Relaxed structures: Si0.71875Ge0.28125/Si0.96875Ge0.03125 on Ge(110)

Each layer is strained to the substrate's lattice, and an alloy is one quasirandom cell.

A superlattice of the two layers (Ge20Si108), relaxed in r2SCAN:
128
Lattice="7.9903 0 0 0 11.3 0 0 0 30.4772" pbc="T T T"
Si 4.022 0.008 0.96
Si 7.963 0.031 0.965
Si 2.019 4.226 0.969
Si 5.972 4.226 0.96
Ge 0 5.642 0.952
Si 3.996 5.596 0.966
Ge 1.988 9.925 0.957
Si 6.002 9.921 0.966
Si 3.999 1.422 2.867
Si 7.986 1.459 2.857
Si 2.011 2.801 2.869
Si 5.979 2.807 2.864
Ge 3.997 7.066 2.883
Si 7.989 7.116 2.867
Si 1.983 8.469 2.882
Si 6.008 8.491 2.869
Ge 0 5.598 4.742
Si 2.026 4.204 4.788
Si 5.964 4.228 4.756
Si 3.995 5.6 4.809
Si 2.03 9.904 4.754
Si 5.962 9.915 4.762
Ge 0.005 11.292 4.783
Si 3.992 11.297 4.771
Si 0.023 1.426 6.726
Si 3.973 1.393 6.703
Si 2.006 2.796 6.712
Ge 5.986 2.801 6.703
Si 4 7.012 6.712
Ge 7.986 7.067 6.698
Ge 2.039 8.461 6.683
Ge 5.952 8.486 6.707
Si 4.018 0.017 8.639
Si 7.968 0.023 8.63
Si 2.029 4.213 8.628
Si 3.993 5.605 8.616
Si 5.989 9.937 8.647
Si 5.962 4.234 8.651
Ge 0.003 5.608 8.664
Ge 2.001 9.933 8.657
Si 3.999 1.427 10.542
Si 7.986 1.46 10.519
Si 2.013 2.797 10.533
Si 5.977 2.807 10.541
Ge 3.995 7.069 10.542
Si 6.008 8.492 10.535
Si 0 7.113 10.552
Si 1.982 8.466 10.567
Si 2.024 4.205 12.447
Si 5.966 4.227 12.433
Ge 0.001 5.602 12.433
Si 2.026 9.903 12.436
Si 5.965 9.911 12.43
Ge 0.005 11.295 12.447
Si 3.991 11.293 12.441
Si 3.994 5.6 12.47
Si 0.027 1.42 14.397
Si 3.968 1.391 14.372
Si 2.003 2.802 14.373
Ge 5.987 2.798 14.381
Si 3.995 7.017 14.373
Ge 0 7.051 14.407
Ge 2.036 8.475 14.381
Ge 5.955 8.476 14.372
Si 2.004 4.236 16.282
Si 5.986 4.258 16.314
Si 0.003 5.604 16.327
Si 3.992 5.627 16.289
Si 2.006 9.919 16.318
Si 5.984 9.927 16.305
Si 0.005 11.286 16.288
Si 3.99 11.297 16.298
Si 0 1.432 18.174
Si 3.995 1.436 18.186
Si 1.996 2.805 18.179
Si 5.994 2.806 18.188
Si 0.002 7.078 18.187
Si 3.993 7.081 18.168
Si 1.997 8.46 18.188
Si 5.994 8.462 18.178
Si 3.996 5.618 20.039
Si 1.993 4.253 20.065
Si 5.997 4.252 20.072
Si -0.001 5.641 20.078
Si 1.992 9.912 20.071
Si 5.998 9.91 20.068
Si -0.001 11.295 20.065
Si 3.995 11.285 20.072
Si -0.001 1.432 21.963
Si 3.995 1.43 21.963
Si 1.998 2.813 21.962
Si 5.992 2.813 21.966
Si 0 7.084 21.968
Ge 3.995 7.086 21.959
Si 1.97 8.486 21.966
Si 6.019 8.486 21.966
Si 1.995 4.25 23.861
Si 5.995 4.25 23.861
Si 0 5.638 23.856
Si 3.995 5.618 23.877
Si 1.993 9.913 23.859
Si 5.997 9.913 23.863
Si 0 11.295 23.861
Si 3.995 11.29 23.857
Si 0 7.081 25.743
Si 3.995 7.078 25.746
Si 1.997 8.463 25.743
Si 0 1.432 25.751
Si 3.995 1.432 25.75
Si 1.994 2.809 25.753
Si 5.996 2.807 25.75
Si 5.993 8.462 25.751
Si 1.996 4.252 27.645
Si 5.995 4.254 27.635
Si 3.997 5.619 27.616
Si 7.988 5.639 27.63
Si 1.996 9.912 27.629
Si 5.995 9.914 27.639
Si 0 11.293 27.64
Si 3.995 11.288 27.641
Si 4 1.431 29.533
Si 7.985 1.439 29.532
Si 2 2.807 29.54
Si 5.99 2.815 29.527
Ge 3.999 7.081 29.538
Si 7.987 7.099 29.5
Si 1.973 8.472 29.507
Si 6.018 8.494 29.539
